Relaxed crystal structures

LaMgPdGe2 (I-4m2), relaxed in r2SCAN:
{"group": "I-4m2", "cell": {"a": 4.268, "c": 11.135}, "sites": [["La", "2a", 0, 0, 0], ["Mg", "2c", 0, 0.5, 0.25], ["Pd", "2d", 0, 0.5, 0.75], ["Ge", "4e", 0, 0, 0.3877]]}

NiPdAlGe2 (P3m1), relaxed in r2SCAN:
{"group": "P3m1", "cell": {"a": 4.163, "c": 5.13}, "sites": [["Al", "1a", 0, 0, 0], ["Ni", "1b", "1/3", "2/3", 0.1328], ["Ge", "1b", "1/3", "2/3", 0.6119], ["Pd", "1c", "2/3", "1/3", 0.7948], ["Ge", "1c", "2/3", "1/3", 0.2945]]}

CoRhAlGe2 (P3m1), relaxed in r2SCAN:
{"group": "P3m1", "cell": {"a": 4.13, "c": 4.892}, "sites": [["Al", "1a", 0, 0, 0], ["Co", "1b", "1/3", "2/3", 0.1383], ["Ge", "1b", "1/3", "2/3", 0.6273], ["Rh", "1c", "2/3", "1/3", 0.8214], ["Ge", "1c", "2/3", "1/3", 0.3204]]}

CsPdPtGe2 (I-4m2), relaxed in r2SCAN:
{"group": "I-4m2", "cell": {"a": 4.167, "c": 14.891}, "sites": [["Cs", "2a", 0, 0, 0], ["Pt", "2c", 0, 0.5, 0.25], ["Pd", "2d", 0, 0.5, 0.75], ["Ge", "4e", 0, 0, 0.3405]]}

CsRhPtGe2 (I-4m2), relaxed in r2SCAN:
{"group": "I-4m2", "cell": {"a": 4.049, "c": 15.387}, "sites": [["Cs", "2a", 0, 0, 0], ["Pt", "2c", 0, 0.5, 0.25], ["Rh", "2d", 0, 0.5, 0.75], ["Ge", "4e", 0, 0, 0.3408]]}

KNiPtGe2 (F222), relaxed in r2SCAN:
{"group": "F222", "cell": {"a": 5.452, "b": 5.852, "c": 13.519}, "sites": [["K", "4a", 0, 0, 0], ["Ni", "4c", 0.25, 0.25, 0.25], ["Pt", "4d", 0.25, 0.25, 0.75], ["Ge", "8g", 0, 0, 0.3509]]}

CsNiRhGe2 (I-4m2), relaxed in r2SCAN:
{"group": "I-4m2", "cell": {"a": 3.895, "c": 15.683}, "sites": [["Cs", "2a", 0, 0, 0], ["Ni", "2c", 0, 0.5, 0.25], ["Rh", "2d", 0, 0.5, 0.75], ["Ge", "4e", 0, 0, 0.3382]]}

CsPdPtGe2 (F222), relaxed in r2SCAN:
{"group": "F222", "cell": {"a": 5.669, "b": 6.195, "c": 14.847}, "sites": [["Cs", "4a", 0, 0, 0], ["Pd", "4d", 0.25, 0.25, 0.75], ["Pt", "4c", 0.25, 0.25, 0.25], ["Ge", "8g", 0, 0, 0.3391]]}

CsNiPtGe2 (C2), relaxed in r2SCAN:
{"group": "C2", "cell": {"a": 5.486, "b": 6.912, "c": 7.119, "beta": 107.58}, "sites": [["Cs", "2a", 0, 0, 0], ["Ni", "2b", 0, 0.1897, 0.5], ["Pt", "2b", 0, 0.7744, 0.5], ["Ge", "4c", 0.1357, 0.4779, 0.3695]]}

BaNiPdGe2 (I-4m2), relaxed in revTPSS:
{"group": "I-4m2", "cell": {"a": 4.298, "c": 11.126}, "sites": [["Ba", "2a", 0, 0, 0], ["Ni", "2c", 0, 0.5, 0.25], ["Pd", "2d", 0, 0.5, 0.75], ["Ge", "4e", 0, 0, 0.3519]]}

BaPdPtGe2 (I-4m2), relaxed in revTPSS:
{"group": "I-4m2", "cell": {"a": 4.414, "c": 11.025}, "sites": [["Ba", "2a", 0, 0, 0], ["Pt", "2c", 0, 0.5, 0.25], ["Pd", "2d", 0, 0.5, 0.75], ["Ge", "4e", 0, 0, 0.358]]}

BaRhPdGe2 (F222), relaxed in r2SCAN:
{"group": "F222", "cell": {"a": 5.844, "b": 6.174, "c": 12.211}, "sites": [["Ba", "4a", 0, 0, 0], ["Rh", "4c", 0.25, 0.25, 0.25], ["Pd", "4d", 0.25, 0.25, 0.75], ["Ge", "8g", 0, 0, 0.3521]]}

CsRhAuGe2 (F222), relaxed in r2SCAN:
{"group": "F222", "cell": {"a": 5.682, "b": 6.131, "c": 15.068}, "sites": [["Cs", "4a", 0, 0, 0], ["Rh", "4d", 0.25, 0.25, 0.75], ["Au", "4c", 0.25, 0.25, 0.25], ["Ge", "8g", 0, 0, 0.3417]]}

BaRuRhGe2 (I-4m2), relaxed in revTPSS:
{"group": "I-4m2", "cell": {"a": 4.268, "c": 11.173}, "sites": [["Ba", "2a", 0, 0, 0], ["Ru", "2c", 0, 0.5, 0.25], ["Rh", "2d", 0, 0.5, 0.75], ["Ge", "4e", 0, 0, 0.3545]]}

CsRuPtGe2 (I-4m2), relaxed in revTPSS:
{"group": "I-4m2", "cell": {"a": 4.1, "c": 14.643}, "sites": [["Cs", "2a", 0, 0, 0], ["Pt", "2c", 0, 0.5, 0.25], ["Ru", "2d", 0, 0.5, 0.75], ["Ge", "4e", 0, 0, 0.3411]]}

BaRuRhGe2 (I-4m2), relaxed in r2SCAN:
{"group": "I-4m2", "cell": {"a": 4.292, "c": 11.482}, "sites": [["Ba", "2a", 0, 0, 0], ["Ru", "2c", 0, 0.5, 0.25], ["Rh", "2d", 0, 0.5, 0.75], ["Ge", "4e", 0, 0, 0.3491]]}
